Relaxed structures: amorphous SiO2/HfO2 with an oxide layer of 75% Ho and 25% B

Each slab has the added oxide between SiO2 below and HfO2 above. Learned potentials melted, quenched and relaxed it. DFT then relaxed only its middle, for up to 12 steps.

A slab (B2Hf24Ho6O108Si24), relaxed in r2SCAN:
164
Lattice="10.5 0 0 0 10.5 0 0 0 29" pbc="T T F"
O 5.676 0.878 5.165
O 5.989 3.707 5.297
O 4.788 8.552 5.381
O 7.83 5.786 5.572
O 5.156 6.067 5.927
Si 5.959 2.256 6.047
O -0.001 6.681 6.02
Si 5.198 10.013 5.984
Si 6.423 5.077 6.073
O 2.629 6.923 6.059
Si 4.192 7.309 6.287
O 2.158 2.069 6.441
O 1.403 4.589 6.436
Si 8.938 6.659 6.427
O 8.448 8.192 6.42
O 8.978 0.225 6.655
O 7.445 2.252 6.67
O 3.774 10.405 6.653
Si 1.363 6.176 6.76
O 10.113 2.678 6.963
O 6.44 9.789 7.005
O 4.737 2.256 7.147
Si 1.163 3.161 7.123
Si 3.377 1.341 7.237
Si 8.029 9.513 7.213
Si 8.837 1.728 7.268
O 6.666 4.734 7.667
O 8.926 6.031 7.938
O 4.245 7.67 7.884
O 1.363 6.406 8.387
O 6.693 7.176 8.508
Si 7.486 5.762 8.621
O 2.813 1.052 8.734
O 1.645 3.34 8.678
O 8.263 9.516 8.823
O 8.643 1.626 8.875
Si 5.213 7.354 9.125
Si 1.402 4.942 9.249
O 4.908 5.827 9.735
Si 8.397 0.316 9.835
O 0.023 4.829 10.076
O 7.667 5.453 10.192
Si 3.346 1.128 10.254
O 4.821 1.772 10.345
O 2.496 5.259 10.348
O 4.891 8.385 10.307
O 7.025 0.51 10.65
O 6.98 3.129 10.94
O 9.563 0.171 10.972
O 2.262 2.092 10.982
Si 3.964 5.4 10.982
O 3.325 10.266 11.071
Si 6.173 1.751 11.253
O 2.279 8.067 11.324
Si 7.503 4.53 11.523
Si 3.815 8.781 11.501
Si 10.494 4.819 11.677
O 3.984 3.969 11.805
Si 2.584 3.137 12.135
O 9.031 4.346 12.127
O 4.096 6.473 12.117
O 0.172 6.374 12.248
Si 1.118 7.746 12.344
O 1.188 3.969 12.377
O 10.432 8.807 12.553
Si 9.703 10.286 12.564
O 6.594 5.133 12.729
O 5.962 1.735 12.841
O 4.492 8.796 12.948
O 8.319 10.139 13.366
O 0.018 0.839 13.533
O 3.026 2.439 13.507
Ho 5.387 6.968 13.651
O 1.662 7.51 13.843
Ho 5.315 3.288 14.115
Ho 9.752 6.727 14.51
O 4.447 5.282 14.664
Ho 1.758 1.349 14.835
Ho 8.42 1.121 14.899
O 9.283 4.716 14.857
B 10.444 4.096 15.106
O 1.083 4.928 15.077
O 2.101 9.837 15.139
Si 2.054 8.279 15.234
O 7.74 7.371 15.313
O 6.98 2.663 15.547
O 0.077 2.761 15.473
O 3.642 3.032 15.82
Hf 2.915 4.965 15.812
O 3.472 7.651 15.764
O 6.93 10.139 15.935
O 0.618 7.724 16.015
B 5.857 10.422 16.661
Hf 7.328 8.081 17.05
O 5.392 1.108 17.196
O 8.819 1.361 17.26
O 2.05 1.22 17.358
O 5.36 9.295 17.386
Hf 7.255 2.771 17.507
O 2.769 6.097 17.467
O 9.011 9.278 17.503
O 2.065 3.821 17.642
O 8.898 3.971 17.643
Ho 0.188 2.605 17.748
O 5.428 3.786 17.725
Hf 3.69 2.54 17.806
O 5.78 6.807 17.877
Hf 3.833 7.795 17.944
O 2.003 8.849 17.913
O 8.674 6.848 18.027
Hf 0.047 8.013 17.974
Hf 8.849 0.137 19.043
Hf 1.962 0.017 19.079
Hf 5.388 5.232 19.145
Hf 9.125 5.225 19.149
O 0.432 6.388 19.057
Hf 5.498 0.047 19.227
O 0.178 1.08 19.246
O 7.119 1.391 19.158
Hf 2.089 5.208 19.176
O 3.743 1.168 19.325
O 7.185 9.298 19.542
O 3.746 3.897 19.59
O 0.255 3.962 19.613
O 7.236 4.391 19.576
O 3.76 6.497 19.566
O 0.136 9.171 19.628
O 3.892 9.166 19.585
O 1.993 5.145 21.267
O 5.49 5.148 21.267
O 8.984 5.149 21.267
O 1.992 10.395 21.268
O 5.491 10.399 21.268
O 8.984 10.4 21.269
O 1.996 2.619 21.459
O 5.496 2.622 21.464
O 8.996 2.624 21.465
O 1.997 7.87 21.46
O 5.497 7.873 21.465
O 8.995 7.874 21.465
Hf 0.246 3.736 21.751
Hf 3.746 3.737 21.751
Hf 7.245 3.739 21.754
Hf 0.247 8.986 21.752
Hf 3.747 8.986 21.753
Hf 7.245 8.989 21.756
Hf 1.996 6.399 22.85
Hf 1.996 1.15 22.851
Hf 5.496 1.151 22.854
Hf 8.995 1.153 22.854
Hf 5.496 6.4 22.853
Hf 8.995 6.402 22.852
O 0.243 5.107 23.219
O 3.746 5.106 23.223
O 7.241 5.109 23.226
O 0.243 10.357 23.221
O 3.746 10.357 23.224
O 7.241 10.36 23.228
O 0.248 2.298 23.278
O 3.744 2.298 23.278
O 7.247 2.301 23.28
O 0.248 7.547 23.277
O 3.745 7.548 23.279
O 7.247 7.551 23.28

A slab (B2Hf24Ho6O108Si24), relaxed in r2SCAN:
164
Lattice="10.5 0 0 0 10.5 0 0 0 29" pbc="T T F"
O 1.223 1.496 5.406
O 0.797 4.043 5.399
O 8.543 4.627 5.375
O 10.306 6.548 5.397
O 5.775 4.204 5.636
O 3.434 2.932 5.69
O 0.224 9.252 5.735
Si 10.056 5 5.879
Si 1.808 2.898 6.015
Si 1.114 0.074 6.187
Si 7.151 4.893 6.199
O 6.842 6.506 6.231
O 2.092 7.518 6.227
O 2.669 10.062 6.241
Si 0.482 7.724 6.279
O 4.549 8.046 6.537
Si 4.738 3.371 6.593
Si 3.081 8.616 6.875
Si 5.918 7.465 7.168
O 5.706 2.26 7.363
O 10.038 4.964 7.511
O 0.391 0.531 7.556
O 7.397 4.171 7.646
O 6.677 8.809 7.65
O 8.363 1.619 7.741
O 1.788 3.089 7.653
O 4.088 4.281 7.789
O 0.072 7.45 7.855
Si 7.131 2.637 8.13
Si 9.507 0.617 8.363
O 2.691 8.867 8.44
Si 2.647 4.184 8.525
O 1.87 5.605 8.514
Si 0.286 5.98 8.535
O 5.611 6.534 8.46
O 8.942 9.605 8.468
Si 7.537 9.067 8.996
O 7.816 7.566 9.461
O 6.739 2.252 9.68
Si 6.616 6.53 9.79
O 9.867 1.12 9.892
O 7.381 5.119 9.913
O 2.921 3.659 9.997
O 10.083 5.817 9.972
Si 2.473 8.666 10.049
O 6.773 10.061 9.99
O 0.838 8.65 10.379
O 9.138 3.458 10.609
Si 8.833 5.011 10.595
Si 6.593 1 10.713
O 3.149 7.352 10.652
O 3.131 9.963 10.808
Si 9.334 1.96 11.159
O 6.419 6.954 11.388
O 5.244 0.909 11.571
Si 2.99 3.409 11.591
O 7.921 1.203 11.68
O 2.795 1.841 11.835
O 8.935 8.122 11.779
Si 0.056 8.43 11.802
Si 3.683 0.499 11.912
O 4.514 3.875 12.085
O 8.641 5.595 12.122
O 1.933 4.344 12.322
Ho 2.776 6.287 12.431
Si 7.797 7.068 12.356
O 10.025 2.17 12.59
O 0.931 7.409 12.704
O 0.168 9.791 12.688
O 3.469 10.457 13.429
Si 5.157 3.979 13.602
O 6.722 4.38 13.749
Ho 9.314 0.513 13.827
Ho 8.877 3.949 13.79
O 7.457 7.277 13.872
O 4.367 5.343 14.117
Ho 1.84 9.181 14.114
O 3.067 7.433 14.283
O 4.947 2.592 14.41
O 8.079 2.094 14.643
O 0.827 0.971 14.94
Si 3.704 6.348 15.313
Ho 3.612 1.124 15.501
O 8.883 4.868 15.6
Ho 6.828 6.018 15.577
O 5.621 0.524 15.949
O 9.593 10.246 15.899
Hf 6.673 2.279 15.97
O 2.543 5.484 16.002
O 2.536 9.71 16.027
B 0.216 0.55 16.069
O 4.882 6.936 16.218
O 5.686 4.15 16.387
O 3.74 2.899 17.043
B 4.599 4.018 17.185
O 0.584 0.778 17.397
O 7.812 3.172 17.378
O 0.397 3.388 17.471
O 7.676 6.072 17.548
O 7.467 8.741 17.531
O 7.483 0.784 17.579
O 0.378 5.94 17.608
Hf 9.182 4.65 17.736
O 3.901 0.388 17.802
Hf 1.963 4.637 17.755
O 0.369 8.738 17.784
Hf 5.847 10.001 17.797
O 4.072 4.985 18.017
Hf 2.13 9.756 17.983
Hf 9.123 9.779 17.98
O 5.411 8.25 18.811
O 2.548 8.11 18.927
O 5.64 2.92 18.998
Hf 3.932 1.949 19.14
Hf 0.427 2.086 19.121
Hf 4.119 6.74 19.133
Hf 0.389 7.189 19.149
Hf 7.38 7.22 19.103
Hf 7.487 2.121 19.154
O 2.237 3.079 19.233
O 9.239 3.201 19.411
O 9.109 8.352 19.437
O 9.281 0.618 19.515
O 2.131 5.763 19.542
O 2.06 0.536 19.595
O 5.833 0.456 19.576
O 9.227 5.844 19.573
O 5.853 5.894 19.7
O 0.47 1.718 21.244
O 3.977 1.714 21.239
O 7.482 1.714 21.239
O 3.986 6.969 21.245
O 7.481 6.967 21.248
O 0.48 6.97 21.253
O 0.478 4.444 21.442
O 3.981 4.441 21.43
O 7.48 4.439 21.439
O 0.476 9.689 21.445
O 3.977 9.689 21.438
O 7.48 9.686 21.441
Hf 2.226 0.306 21.728
Hf 5.729 0.303 21.722
Hf 9.226 0.306 21.729
Hf 2.231 5.56 21.729
Hf 5.731 5.558 21.727
Hf 9.228 5.559 21.735
Hf 0.476 2.971 22.829
Hf 3.979 2.971 22.821
Hf 7.477 2.967 22.826
Hf 0.478 8.222 22.838
Hf 3.979 8.22 22.832
Hf 7.478 8.219 22.835
O 2.226 1.679 23.196
O 5.729 1.675 23.191
O 9.224 1.676 23.202
O 2.237 6.928 23.203
O 5.729 6.925 23.204
O 9.227 6.927 23.21
O 2.232 4.119 23.251
O 5.725 4.117 23.252
O 9.226 4.118 23.259
O 2.228 9.371 23.259
O 5.728 9.369 23.255
O 9.226 9.37 23.263

A slab (B2Hf24Ho6O108Si24), relaxed in r2SCAN:
164
Lattice="10.5 0 0 0 10.5 0 0 0 29" pbc="T T F"
O 4.267 8.167 5.208
O 4.216 2.88 5.337
O 5.078 5.465 5.262
O 3.462 0.288 5.451
O 9.48 2.924 5.649
O 1.594 2.156 5.731
O 6.843 3.628 5.701
O 1.657 8.867 5.847
Si 5.203 6.975 5.887
Si 3.172 1.799 6.008
Si 5.261 3.991 5.962
O 6.788 7.422 5.99
Si 3.259 9.254 5.959
O 10.28 0.239 6.084
O 8.656 5.58 6.171
O 9.494 8.159 6.22
Si 0.085 1.847 6.28
Si 8.335 3.964 6.275
Si 0.212 9.227 6.571
Si 8.275 7.118 6.652
O 4.516 6.729 7.327
O 3.715 9.208 7.529
O 3.427 1.845 7.619
O 4.916 3.97 7.574
O 0.013 2.103 7.881
O 8.313 3.641 7.856
O 0.502 9.185 8.189
O 8.092 7.309 8.272
Si 3.869 7.798 8.327
Si 4.4 2.756 8.547
Si 9.313 2.744 8.749
O 2.362 7.375 8.755
O 5.733 1.923 8.942
Si 1.06 8.145 9.293
O 8.292 1.708 9.534
O 10.414 7.023 9.504
Si 8.833 7.401 9.707
O 4.705 7.852 9.705
O 3.679 3.519 9.761
O 10.157 3.526 9.893
Si 6.808 1.913 10.147
O 8.674 8.837 10.376
O 8.194 6.242 10.683
O 1.478 8.942 10.657
O 6.691 3.346 10.91
Si 3.097 3.97 11.18
O 6.417 0.763 11.255
O 2.315 5.409 11.306
Si 4.803 8.09 11.303
Si 0.266 3.23 11.354
O 1.879 2.944 11.497
O 4.453 9.647 11.571
O 6.403 7.884 11.665
O 10.076 1.924 11.941
Si 7.427 6.63 12.048
O 4.388 3.964 12.214
O 10.471 4.602 12.191
O 0.38 7.236 12.216
Si 1.052 8.77 12.215
Ho 7.97 9.489 12.244
Si 6.082 3.868 12.306
Si 1.085 5.768 12.322
O 4.079 7.127 12.33
Si 5.167 0.352 12.369
O 10.31 9.84 12.503
O 6.618 5.357 12.599
O 4.115 1.409 12.915
O 8.328 7.401 13.145
Si 10.101 0.871 13.172
O 2.088 8.799 13.414
O 8.524 0.751 13.516
O 6.307 2.877 13.545
O 6.113 10.286 13.566
O 1.502 5.825 13.898
O 0.569 1.201 14.342
Ho 3.364 7.035 14.282
Hf 4.284 2.879 14.398
Ho 9.965 6.924 14.721
O 3.713 4.773 14.877
Hf 7.11 1.001 14.991
O 2.671 2.313 15.349
O 9.842 4.498 15.263
O 7.126 4.617 15.521
O 10.427 8.934 15.487
Ho 1.83 0.092 15.659
Ho 1.666 4.261 15.724
O 5.391 1.914 15.863
O 8.455 2.288 15.923
Si 8.513 3.893 15.921
O 3.002 8.61 15.853
O 7.754 9.941 15.905
B 7.047 5.95 15.96
O 8.213 6.648 16.011
O 5.827 6.36 16.428
O 0.809 6.305 16.476
Hf 9.347 9.48 16.999
B 2.704 8.153 17.069
O 0.365 0.499 17.387
O 3.167 0.709 17.436
O 8.627 4.15 17.638
O 3.412 7.081 17.631
O 0.622 3.811 17.706
O 3.268 4.064 17.688
Hf 4.455 2.174 17.761
Hf 10.107 5.785 17.902
O 1.746 8.671 17.941
Hf 4.812 5.563 17.981
O 8.499 0.586 18.071
O 9.266 7.694 18.069
Hf 9.831 2.14 18.185
O 5.837 3.812 18.163
O 5.736 1.315 18.918
O 6.444 8.962 18.868
Ho 2.082 0.337 19.205
Hf 2.006 3.851 19.348
O 1.007 5.852 19.33
O 6.307 6.015 19.263
Hf 7.382 4.165 19.399
Hf 7.695 7.586 19.427
Hf 7.191 0.19 19.464
Hf 2.422 7.375 19.467
O 0.752 2.168 19.567
O 3.359 2.326 19.719
O 8.505 2.439 19.796
O 3.569 5.693 19.839
O 8.768 5.653 19.809
O 3.288 9.128 19.975
O 8.732 9.254 20.022
O 2.234 0.477 21.532
O 7.484 0.474 21.533
O 2.234 3.975 21.534
O 7.481 3.976 21.534
O 2.233 7.476 21.531
O 7.484 7.472 21.532
O 4.761 0.476 21.733
O 10.014 0.473 21.732
O 4.761 3.979 21.732
O 10.011 3.971 21.733
O 4.762 7.477 21.73
O 10.012 7.474 21.73
Hf 3.651 2.227 22.017
Hf 8.9 2.222 22.018
Hf 3.65 5.728 22.017
Hf 8.901 5.723 22.017
Hf 3.651 9.225 22.017
Hf 8.902 9.224 22.017
Hf 0.99 0.472 23.12
Hf 6.236 0.475 23.119
Hf 0.987 3.971 23.12
Hf 6.236 3.976 23.12
Hf 0.986 7.472 23.118
Hf 6.239 7.474 23.119
O 2.285 2.224 23.49
O 5.091 2.228 23.545
O 7.532 2.224 23.489
O 10.344 2.221 23.545
O 2.285 5.726 23.491
O 5.094 5.729 23.544
O 7.535 5.727 23.491
O 10.344 5.722 23.542
O 2.285 9.224 23.49
O 5.093 9.225 23.544
O 7.534 9.227 23.489
O 10.344 9.222 23.544

A slab (B2Hf24Ho6O108Si24), relaxed in r2SCAN:
164
Lattice="10.5 0 0 0 10.5 0 0 0 29" pbc="T T F"
O 6.141 0.869 5.179
O 4.824 8.987 5.3
O 6.362 3.542 5.405
O 5.346 5.989 5.357
O 8.602 1.873 5.466
O 3.577 0.885 5.799
Si 7.016 2.098 5.806
Si 4.957 0.007 5.907
O 0.947 1.643 5.94
O 10.083 3.88 5.929
O 1.465 5.712 6.033
O 9.335 6.486 5.99
Si 5.143 7.518 5.967
Si 9.977 2.309 6.275
Si 5.979 4.816 6.335
O 6.708 7.78 6.447
Si 10.425 5.354 6.485
Si 2.174 0.802 6.62
O 1.809 9.721 6.591
O 3.753 7.246 6.83
Si 7.979 6.825 6.865
O 7.331 5.355 7.054
Si 2.366 6.455 7.184
O 6.782 2.084 7.418
O 5.356 10.391 7.505
O 5.014 4.557 7.616
O 1.222 7.476 7.729
O 9.706 1.882 7.821
Si 1.21 9.049 7.939
O 10.347 5.186 8.101
O 2.41 1.189 8.216
O 8.545 7.534 8.185
O 10.334 9.829 8.214
Si 6.513 0.741 8.275
O 2.702 5.34 8.311
O 7.905 10.429 8.294
Si 9.359 0.531 8.655
Si 4.13 4.897 8.932
O 2.099 9.375 9.275
Si 2.485 0.41 9.636
Si 9.87 5.045 9.637
O 6.127 1.274 9.713
O 8.228 5.367 9.736
Si 8.594 7.007 9.752
O 4.026 3.586 9.898
O 4.521 6.121 9.959
O 9.427 1.144 10.146
O 10.151 6.603 10.227
O 10.417 3.669 10.312
O 3.859 0.29 10.47
O 1.422 1.223 10.532
O 7.742 8.01 10.673
Si 0.06 2.105 10.84
Si 5.319 0.754 10.991
Si 4.049 3.312 11.52
Si 4.229 6.215 11.557
O 6.19 10.04 11.608
O 5.084 2.095 11.892
Si 7.54 9.112 11.884
O 2.789 6.75 11.991
O 8.886 9.861 12.142
O 2.633 3.19 12.169
O 4.705 4.718 12.156
O 5.482 7.002 12.226
O 10.476 1.985 12.43
B 1.616 7.025 12.739
O 8.636 5.597 12.929
O 0.912 5.877 13.133
Ho 0.155 10.355 13.143
B 5.672 7.984 13.211
O 1.237 8.255 13.159
O 7.031 8.335 13.268
Ho 6.661 5.203 13.478
Ho 1.462 2.992 13.9
Si 9.939 5.602 13.865
O 4.7 8.369 13.981
O 1.7 0.927 14.386
O 10.122 4.084 14.446
O 6.887 3.647 14.939
O 9.393 9.23 14.933
O 9.388 1.336 14.981
O 9.76 6.688 15.06
O 6.61 6.339 15.254
Ho 0.926 8.156 15.627
Hf 8.638 3.173 15.682
Hf 7.906 7.758 15.686
O 2.685 9.24 15.739
O 2.638 2.937 15.829
Si 9.489 0.035 15.909
Hf 4.643 8.986 15.922
O 6.714 9.307 16.005
O 4.466 0.437 16.218
Hf 2.435 0.809 16.259
O 0.51 10.255 16.448
O 4.147 4.996 16.462
O 8.79 4.771 16.789
O 1.354 5.039 16.784
Si 2.771 4.234 16.89
Hf 5.992 4.324 16.909
O 8.754 0.063 17.324
O 7.808 2.441 17.313
O 5.19 2.611 17.513
O 8.538 7.386 17.517
Ho 6.463 0.603 17.563
O 0.858 7.468 17.605
O 4.67 8.054 17.622
O 1.185 1.851 17.741
Hf 10.17 5.809 17.803
O 2.936 3.799 18.482
Hf 10.485 0.311 18.553
O 6.615 4.705 18.654
O 1.743 9.898 18.729
O 4.643 0.241 18.94
O 6.852 9.507 18.995
O 10.252 4.31 19.105
Hf 4.598 2.205 19.381
Hf 1.272 3.016 19.424
Ho 8.131 3.372 19.366
Hf 8.171 8.13 19.455
Hf 1.239 8.172 19.479
Hf 4.931 8.653 19.456
O 9.834 9.351 19.666
O 9.975 6.837 19.79
O 10.052 1.782 19.87
O 6.525 1.91 19.906
O 3.05 7.482 19.922
O 6.41 7.242 19.99
O 2.768 1.787 20.07
O 1.2 3.044 21.599
O 4.694 3.047 21.598
O 8.201 3.044 21.596
O 1.199 8.293 21.594
O 4.694 8.296 21.594
O 8.201 8.294 21.592
O 1.203 0.517 21.789
O 4.702 0.521 21.788
O 8.203 0.519 21.79
O 1.204 5.766 21.79
O 4.701 5.77 21.789
O 8.204 5.768 21.784
Hf 2.951 1.638 22.082
Hf 6.453 1.636 22.08
Hf 9.954 1.635 22.082
Hf 2.952 6.887 22.081
Hf 6.454 6.886 22.076
Hf 9.954 6.885 22.077
Hf 1.203 4.3 23.183
Hf 4.702 4.303 23.181
Hf 8.204 4.302 23.177
Hf 1.202 9.549 23.179
Hf 8.203 9.548 23.177
Hf 4.701 9.552 23.178
O 6.451 3.011 23.548
O 2.949 8.26 23.55
O 6.452 8.259 23.544
O 9.951 8.257 23.547
O 2.953 0.202 23.608
O 6.452 0.2 23.607
O 9.953 0.198 23.609
O 2.951 3.011 23.554
O 9.953 3.008 23.552
O 2.954 5.453 23.61
O 6.455 5.451 23.604
O 9.951 5.451 23.606

A slab (B2Hf24Ho6O108Si24), relaxed in r2SCAN:
164
Lattice="10.5 0 0 0 10.5 0 0 0 29" pbc="T T F"
O 1.266 4.502 5.176
O 0.423 7.21 5.285
O 9.204 5.132 5.353
O 2.024 1.841 5.502
O 6.231 4.824 5.541
O 7.524 7.031 5.61
O 1.295 9.807 5.569
Si 0.225 5.643 5.741
O 9.134 9.117 5.724
O 6.347 9.361 5.691
O 3.734 3.728 5.885
Si 7.704 5.474 5.947
Si 2.143 3.384 6.005
Si 0.193 8.676 6.009
O 3.873 10.435 6.093
Si 2.305 0.413 6.235
Si 7.675 8.526 6.171
Si 4.957 4.532 6.569
Si 5.14 9.681 6.766
O 4.251 5.845 7.208
O 0.579 5.734 7.334
O 1.551 3.405 7.547
O 7.866 5.01 7.496
O 4.654 8.32 7.505
O 0.396 8.59 7.601
O 2.048 0.667 7.819
O 5.615 3.677 7.786
O 7.579 8.41 7.797
O 5.914 10.472 7.968
O 7.849 2.363 8.235
Si 7.139 3.821 8.315
Si 4.088 7.032 8.295
Si 1.022 4.642 8.459
O 2.556 7.418 8.646
Si 7.001 9.549 8.791
Si 1.189 8.236 8.949
O 10.35 1.374 8.956
O 8.242 10.452 9.223
Si 1.312 0.705 9.257
Si 8.768 1.471 9.253
O 10.304 4.618 9.563
O 2.09 5.149 9.585
O 4.895 6.766 9.646
O 1.263 9.643 9.748
O 7.075 4.322 9.848
O 0.471 7.209 10.07
O 6.28 9.029 10.155
O 2.044 1.515 10.431
Si 0.756 5.654 10.469
O 8.522 2.029 10.736
Si 5.753 7.583 10.738
O 7.089 6.739 10.99
Si 7.361 5.155 11.197
O 8.838 4.984 11.771
O 4.189 0.835 11.917
Si 2.725 1.5 11.95
O 1.038 5.217 12.01
O 4.927 8.025 12.041
Si 8.349 1.596 12.271
O 2.793 3.145 12.303
O 6.249 4.699 12.332
O 8.241 0.011 12.55
Ho 5.809 10.19 12.653
O 6.922 2.184 12.794
Si 2.363 4.581 12.852
O 1.737 0.779 13.02
O 3.448 5.731 13.033
O 9.626 2.157 13.094
Si 6.614 3.654 13.514
Ho 9.771 4.27 13.465
Ho 10.372 10.461 13.604
Hf 4.409 7.26 13.972
O 6.318 8.348 14.078
O 3.269 8.709 14.25
O 1.508 4.371 14.285
O 0.002 8.364 14.261
O 5.31 3.28 14.418
O 7.878 4.151 14.353
O 5.273 0.499 14.614
Si 5.405 1.943 15.336
B 0.006 7.899 15.476
Si 6.763 8.493 15.637
O 10.056 0.36 15.717
O 3.669 6.17 15.762
O 0.5 6.639 15.947
Ho 3.616 9.993 15.878
Hf 2.005 5.223 16.049
O 7.842 9.695 15.975
O 6.782 2 16.194
O 7.45 7.122 16.173
O 4.095 1.922 16.319
O 5.227 8.515 16.295
B 9.248 9.935 16.423
O 9.996 8.584 16.613
O 1.704 3.685 17.349
O 2.624 8.801 17.455
O 9.092 0.06 17.811
O 5.481 0.194 17.942
Hf 7.318 1.337 17.925
Ho 0.351 1.792 17.941
O 5.664 5.413 17.861
O 9.254 5.455 17.886
Ho 4.101 7.159 17.881
O 2.297 0.791 17.964
O 2.015 6.122 18.02
Hf 7.401 6.492 18.015
Hf 0.101 7.035 18.095
Hf 4.082 1.719 18.333
O 8.76 2.668 18.436
O 6.176 7.877 18.791
O 5.998 2.586 18.869
O 8.785 7.792 18.892
Hf 2.248 9.667 19.287
O 3.634 3.308 19.399
Hf 2.041 4.556 19.377
O 0.612 8.484 19.392
Hf 9.291 4.269 19.533
Hf 5.442 4.411 19.537
O 0.52 3.217 19.617
Hf 5.53 9.527 19.596
Hf 9.324 9.584 19.589
O 3.819 8.484 19.691
O 7.426 0.124 19.892
O 0.364 0.443 19.897
O 7.394 5.27 19.905
O 0.307 5.756 19.941
O 3.919 0.499 20.011
O 3.872 5.705 19.96
O 2.135 4.487 21.63
O 5.639 4.479 21.634
O 9.135 4.482 21.631
O 2.131 9.733 21.63
O 5.637 9.73 21.636
O 9.127 9.733 21.634
O 2.136 1.757 21.832
O 5.636 1.754 21.839
O 9.134 1.758 21.834
O 2.134 7.01 21.816
O 5.633 7.004 21.824
O 9.131 7.007 21.82
Hf 0.383 0.643 22.12
Hf 3.884 0.643 22.126
Hf 7.385 0.64 22.127
Hf 0.382 5.892 22.108
Hf 3.881 5.89 22.114
Hf 7.383 5.888 22.114
Hf 2.136 3.229 23.216
Hf 5.637 3.225 23.221
Hf 9.137 3.228 23.218
Hf 2.132 8.473 23.21
Hf 5.634 8.471 23.214
Hf 9.132 8.472 23.213
O 0.387 2.077 23.647
O 0.385 4.518 23.582
O 3.883 4.517 23.586
O 7.388 4.516 23.589
O 0.383 7.322 23.636
O 3.88 7.322 23.64
O 7.382 7.319 23.641
O 0.379 9.762 23.585
O 3.878 9.761 23.588
O 7.381 9.76 23.594
O 3.885 2.077 23.653
O 7.387 2.075 23.655

A slab (B2Hf24Ho6O108Si24), relaxed in r2SCAN:
164
Lattice="10.5 0 0 0 10.5 0 0 0 29" pbc="T T F"
O 4.432 2.27 5.197
O 1.666 3.479 5.314
O 6.175 0.134 5.483
O 9.395 3.806 5.542
O 7.003 2.709 5.615
Si 5.783 1.675 5.924
Si 3.135 2.977 5.93
O 8.606 9.774 5.866
O 6.801 7.912 6.139
O 7.207 5.324 6.157
O 0.163 8.031 6.189
Si 0.353 3.848 6.266
Si 7.929 3.869 6.268
Si 7.053 9.508 6.309
O 0.58 0.2 6.423
O 3.737 4.37 6.495
O 2.503 6.864 6.642
Si 10.016 9.482 6.606
O 2.725 1.775 6.936
O 0.433 5.36 6.882
Si 6.63 6.561 7.044
Si 0.928 6.899 7.095
Si 3.577 5.791 7.241
O 5.041 6.431 7.333
Si 1.262 1.297 7.426
O 0.365 2.667 7.412
O 5.627 1.62 7.559
O 8.175 3.65 7.855
O 6.676 9.743 7.882
O 9.646 9.429 8.174
O 7.392 6.573 8.489
Si 6.426 0.661 8.617
O 2.892 5.455 8.673
O 0.65 7.372 8.65
O 1.536 0.612 8.854
O 7.923 1.244 8.879
Si 8.108 2.85 9.248
Si 10.23 8.475 9.373
O 3.454 2.896 9.491
O 5.397 0.735 9.93
O 6.748 3.433 9.914
Si 3.313 4.508 9.938
Si 7.51 7.178 9.993
O 6.564 8.405 10.238
O 9.333 3.014 10.296
O 9.057 7.774 10.259
Si 1.451 0.273 10.408
Si 4.055 1.669 10.393
O 4.753 5.003 10.511
O 0.562 9.366 10.503
O 3.019 0.477 10.821
Si 6.256 4.589 10.95
O 2.134 4.677 11.031
O 7.225 5.887 10.965
O 0.618 1.334 11.266
O 3.786 8.207 11.288
Si 9.709 2.125 11.645
O 4.442 2.461 11.737
Ho 5.627 9.384 11.769
O 8.532 1.084 11.996
O 6.3 3.805 12.394
B 5.61 2.605 12.496
Si 1.801 5.11 12.561
Ho 9.252 9.469 12.608
O 0.316 5.768 12.683
Si 3.331 7.813 12.745
O 10.035 2.934 13.013
O 7.297 9.28 13.005
O 2.931 6.219 13.063
O 5.942 1.587 13.313
O 4.861 8.004 13.495
O 2.343 8.826 13.464
O 2.117 3.895 13.594
O 10.143 0.328 14.097
Si 10.062 6.325 14.063
O 10.165 7.944 14.058
O 8.504 5.884 14.242
Ho 8.118 1.732 14.338
Hf 0.853 2.372 14.564
O 5.829 5.769 14.785
O 2.271 0.994 14.896
Si 5.219 7.323 14.931
Ho 4.569 1.075 15.013
Ho 1.126 9.511 15.014
O 7.371 3.618 15.095
Si 7.389 5.185 15.226
O 0.469 5.616 15.207
Ho 3.315 4.917 15.364
O 3.721 7.19 15.609
O 6.586 1.068 15.773
O 9.803 2.319 15.798
O 6.293 8.076 15.823
O 4.08 2.935 15.887
O 1.583 3.665 16.111
B 0.77 4.922 16.41
O 7.653 5.695 16.814
O 1.775 8.943 17.04
O 1.776 5.791 17.163
O 4.457 0.621 17.27
O 10.249 4.564 17.35
O 4.613 5.784 17.439
O 8.441 0.694 17.584
O 1.223 1.256 17.587
Hf 6.569 1.718 17.617
Hf 3.051 2.189 17.584
Hf 6.366 7.128 17.621
Hf 2.988 7.469 17.719
Hf 9.834 2.226 17.851
O 4.795 8.361 17.999
O 7.909 3.152 18.119
O 5.104 2.957 18.377
O 7.392 8.34 18.678
O 2.708 3.687 18.836
O 10.174 8.904 18.816
Hf 8.509 4.929 18.854
Hf 1.235 10.064 18.881
Hf 1.075 4.956 19.039
Hf 4.525 10.049 19.045
Hf 4.561 4.706 19.068
Hf 8.523 9.878 19.082
O 6.41 0.557 19.334
O 6.534 5.736 19.34
O 2.829 8.864 19.325
O 3.058 0.952 19.427
O 10.064 0.887 19.528
O 10.087 3.56 19.453
O 2.931 6.169 19.471
O 9.988 6.187 19.491
O 1.252 4.952 21.127
O 4.751 4.954 21.125
O 8.26 4.953 21.126
O 1.253 10.202 21.126
O 4.754 10.206 21.126
O 8.26 10.201 21.126
O 1.252 2.23 21.322
O 4.749 2.233 21.319
O 8.25 2.23 21.324
O 1.249 7.48 21.325
O 4.748 7.481 21.322
O 8.246 7.479 21.324
Hf 3 1.118 21.609
Hf 6.499 1.12 21.61
Hf 10.001 1.117 21.609
Hf 2.998 6.369 21.611
Hf 6.497 6.368 21.612
Hf 9.998 6.367 21.612
Hf 1.252 3.703 22.711
Hf 4.749 3.704 22.709
Hf 8.253 3.704 22.71
Hf 1.25 8.954 22.711
Hf 4.749 8.955 22.711
Hf 8.25 8.953 22.711
O 3.002 2.558 23.136
O 6.498 2.559 23.135
O 10.001 2.557 23.133
O 2.999 5 23.084
O 6.501 4.998 23.081
O 10.002 4.998 23.086
O 3 7.809 23.137
O 6.495 7.807 23.139
O 9.997 7.807 23.136
O 2.999 10.249 23.082
O 6.501 10.248 23.081
O 10.001 10.247 23.084
